Relaxed surfaces of Nb4N3 (I4/mmm)

Miller indices refer to the conventional cell with roughly a = 4.4 Å, c = 8.7 Å. A slab's termination, or an adsorbate's site, needn't be the most stable one. Unless it was free, the lattice is the bulk crystal's, which may come from another functional.

A (100) slab with O added as an adsorbate (N24Nb32O), relaxed in r2SCAN with the first 28 atoms held:
57
Lattice="-8.794 0 0 -4.397 -8.61 0 0 0 21.3755" pbc="T T F"
N -4.397 0 5.935
N 0 0 5.935
N -10.993 -6.406 5.97
N -6.596 -6.406 5.97
N -6.596 -2.204 5.97
N -2.199 -2.204 5.97
Nb -6.596 0 6.158
Nb -2.199 0 6.158
Nb -8.794 -6.517 6.299
Nb -4.397 -6.517 6.299
Nb -6.596 -4.305 6.304
Nb -2.199 -4.305 6.304
Nb -8.794 -2.093 6.299
Nb -4.397 -2.093 6.299
Nb -10.993 -6.569 8.251
Nb -6.596 -6.569 8.251
Nb -8.794 -4.305 8.343
Nb -4.397 -4.305 8.343
Nb -6.596 -2.041 8.251
Nb -2.199 -2.041 8.251
Nb -4.397 0 8.297
Nb 0 0 8.297
N -8.794 -6.454 8.404
N -4.397 -6.454 8.404
N -6.596 -4.305 8.358
N -2.199 -4.305 8.358
N -8.794 -2.156 8.404
N -4.397 -2.156 8.404
N -6.596 -6.475 10.466
N -10.993 -6.444 10.498
N -6.595 -2.166 10.498
N -2.198 -2.135 10.466
Nb -6.596 0 10.498
N -4.398 0 10.531
Nb -2.199 0 10.529
N 0 0 10.531
Nb -8.798 -6.337 10.631
Nb -4.392 -6.337 10.631
Nb -6.596 -4.329 10.593
Nb -2.199 -4.28 10.593
Nb -8.789 -2.272 10.631
Nb -4.401 -2.273 10.631
Nb -10.994 -6.553 12.619
Nb -6.598 -6.474 12.58
Nb -6.597 -2.057 12.619
Nb -2.201 -2.137 12.58
Nb -8.617 0 12.59
Nb -4.574 0 12.59
Nb -8.791 -4.306 12.694
Nb -4.394 -4.305 12.694
N -10.99 -4.345 12.844
N -6.593 -4.264 12.844
N -8.778 -6.483 12.907
N -4.415 -6.483 12.907
N -8.813 -2.127 12.907
N -4.381 -2.127 12.907
O -6.596 0 13.602
